Relaxed structures from a DFT study of the gas-phase ligand exchange Ir(MeCp)(chd) + Al(CH3)3 → Ir(CH3)(chd) + Al(MeCp)(CH3)2; chd: 1,3-cyclohexadiene

They can include metastable forms and fragments. Learned potentials proposed many of the starting structures.

A free molecule (1 Al, 8 C and 13 H atoms, singlet), relaxed in ωB97X-D3(BJ):
22
pbc="F F F"
Al -0.064 -0.234 0.744
C -0.146 -2.153 0.295
H -0.311 -2.758 1.203
H 0.791 -2.512 -0.166
H -0.955 -2.398 -0.415
C -0.165 0.007 2.691
H 0.633 -0.583 3.177
H -1.117 -0.413 3.064
H -0.089 1.043 3.052
C 0.137 -0.523 -2.535
H -0.807 -1.083 -2.6
H 0.279 0.008 -3.491
H 0.957 -1.247 -2.428
C 0.115 0.454 -1.396
C -1.038 1.055 -0.82
H -2.066 0.883 -1.141
C -0.609 1.98 0.185
H -1.264 2.572 0.825
C 0.788 1.904 0.276
H 1.413 2.423 1.003
C 1.241 0.93 -0.669
H 2.278 0.648 -0.856

The reactants' complex (1 Al, 15 C, 24 H and 1 Ir atoms, singlet), relaxed in ωB97X-D3(BJ):
41
pbc="F F F"
Ir -0.19 0.467 0.259
C -1.553 2.175 2.719
H -1.506 2.368 3.803
H -1.413 3.132 2.197
H -2.56 1.801 2.481
C -0.503 1.184 2.31
C 0.854 1.482 1.911
H 1.272 2.483 1.812
C 1.557 0.261 1.703
H 2.605 0.159 1.438
C 0.632 -0.814 1.929
H 0.857 -1.877 1.897
C -0.623 -0.241 2.306
H -1.528 -0.798 2.545
C -0.781 -0.135 -1.701
H -0.426 -1.019 -2.226
C -0.089 1.121 -1.759
H 0.854 1.238 -2.294
C -0.711 2.133 -0.948
H -0.117 3.041 -0.791
C -2.217 2.351 -0.999
H -2.48 2.878 -1.932
H -2.509 3.019 -0.174
C -2.941 1.001 -0.889
H -3.568 0.967 0.016
H -3.62 0.835 -1.744
C -1.919 -0.123 -0.819
H -2.328 -1.112 -0.583
Al 1.564 -1.721 -0.746
C 3.153 -2.107 0.377
H 3.009 -2.371 1.437
H 3.613 -2.994 -0.1
H 3.921 -1.314 0.331
C 0.22 -3.177 -0.719
H -0.552 -3.117 -1.504
H -0.313 -3.254 0.245
H 0.742 -4.141 -0.866
C 2.249 -1.029 -2.469
H 2.826 -0.096 -2.337
H 2.978 -1.784 -2.818
H 1.54 -0.872 -3.298

The products' complex (1 Al, 15 C, 24 H and 1 Ir atoms, singlet), relaxed in ωB97X-D3(BJ):
41
pbc="F F F"
Ir -0.586 0.225 -0.254
C 0.375 1.145 3.632
H -0.556 1.093 4.22
H 1.221 1.188 4.335
H 0.359 2.097 3.074
C 0.504 -0.028 2.706
C 1.664 -0.719 2.396
H 2.656 -0.502 2.801
C 1.383 -1.712 1.403
H 2.013 -2.576 1.168
C -0.027 -1.648 1.13
H -0.6 -2.437 0.645
C -0.562 -0.565 1.9
H -1.627 -0.429 2.112
C -1.656 -0.925 -1.744
H -1.334 -1.947 -1.952
C -0.935 0.187 -2.328
H -0.119 0.016 -3.033
C -1.288 1.47 -1.821
H -0.667 2.313 -2.139
C -2.743 1.796 -1.512
H -3.265 2.01 -2.46
H -2.785 2.723 -0.92
C -3.434 0.641 -0.755
H -3.644 0.937 0.286
H -4.415 0.41 -1.206
C -2.581 -0.617 -0.731
H -2.982 -1.456 -0.152
Al 1.616 -0.834 -0.593
C 1.433 -2.366 -1.834
H 0.655 -3.095 -1.549
H 1.224 -2.059 -2.875
H 2.39 -2.918 -1.87
C 3.345 0.073 -0.797
H 4.139 -0.684 -0.933
H 3.635 0.716 0.047
H 3.355 0.703 -1.705
C 0.809 1.691 0.239
H 1.253 2.203 -0.629
H 0.161 2.434 0.751
H 1.615 1.445 0.945
